Relaxed surfaces of CoPd (Cmcm)

Miller indices refer to the conventional cell with roughly a = 2.7 Å, b = 9.9 Å, c = 4.1 Å. A slab's termination, or an adsorbate's site, needn't be the most stable one. Unless it was free, the lattice is the bulk crystal's, which may come from another functional.

A (061) slab (14 Co and 14 Pd atoms, net moment 33.5 μB), relaxed in r2SCAN:
28
Lattice="2.6524 0 0 -1.3262 13.0828 0 0 0 24.2038" pbc="T T F"
Pd 1.291 12.625 7.209
Co -0.113 10.372 7.396
Co 0.208 8.083 7.799
Pd 1.432 5.832 8.04
Pd 0.025 3.401 8.656
Co 1.319 1.148 8.792
Co 0.002 11.863 9.287
Pd 1.347 9.586 9.549
Pd 0.006 7.134 10.204
Co 1.337 4.875 10.366
Co 1.341 2.513 10.764
Pd 0.003 0.26 11.01
Pd -0.007 10.902 11.71
Co 1.319 8.634 11.905
Co 1.334 6.278 12.299
Pd 0.007 4.01 12.494
Pd 1.323 1.569 13.194
Co 1.311 12.399 13.44
Co 1.316 10.037 13.838
Pd -0.006 7.778 14
Pd 1.306 5.326 14.655
Co -0.002 3.049 14.917
Co 0.008 0.682 15.412
Pd -0.025 11.511 15.548
Pd 1.22 9.08 16.164
Co -0.208 6.829 16.405
Co 0.113 4.54 16.807
Pd 1.362 2.287 16.995

A (100) slab (16 Co and 16 Pd atoms, net moment 38.7 μB), relaxed in r2SCAN:
32
Lattice="4.0446 0 0 0 9.7838 0 0 0 23.5634" pbc="T T F"
Pd 3.033 3.396 7.165
Pd 1.011 6.388 7.165
Co 3.033 0.716 7.357
Co 1.011 9.068 7.357
Pd 1.011 1.753 8.336
Pd 3.033 8.031 8.336
Co 1.011 4.258 8.635
Co 3.033 5.526 8.635
Co 3.033 0.594 9.791
Pd 3.033 3.184 9.822
Pd 1.011 6.6 9.822
Co 1.011 9.189 9.791
Pd 1.011 1.702 11.078
Pd 3.033 8.082 11.078
Co 1.011 4.281 11.192
Co 3.033 5.503 11.192
Co 3.033 0.611 12.372
Co 1.011 9.173 12.372
Pd 3.033 3.19 12.485
Pd 1.011 6.594 12.485
Pd 1.011 1.708 13.741
Pd 3.033 8.076 13.741
Co 1.011 4.298 13.772
Co 3.033 5.486 13.772
Co 3.033 0.634 14.929
Co 1.011 9.15 14.929
Pd 3.033 3.139 15.228
Pd 1.011 6.645 15.228
Co 1.011 4.176 16.207
Co 3.033 5.608 16.207
Pd 1.011 1.496 16.399
Pd 3.033 8.288 16.399
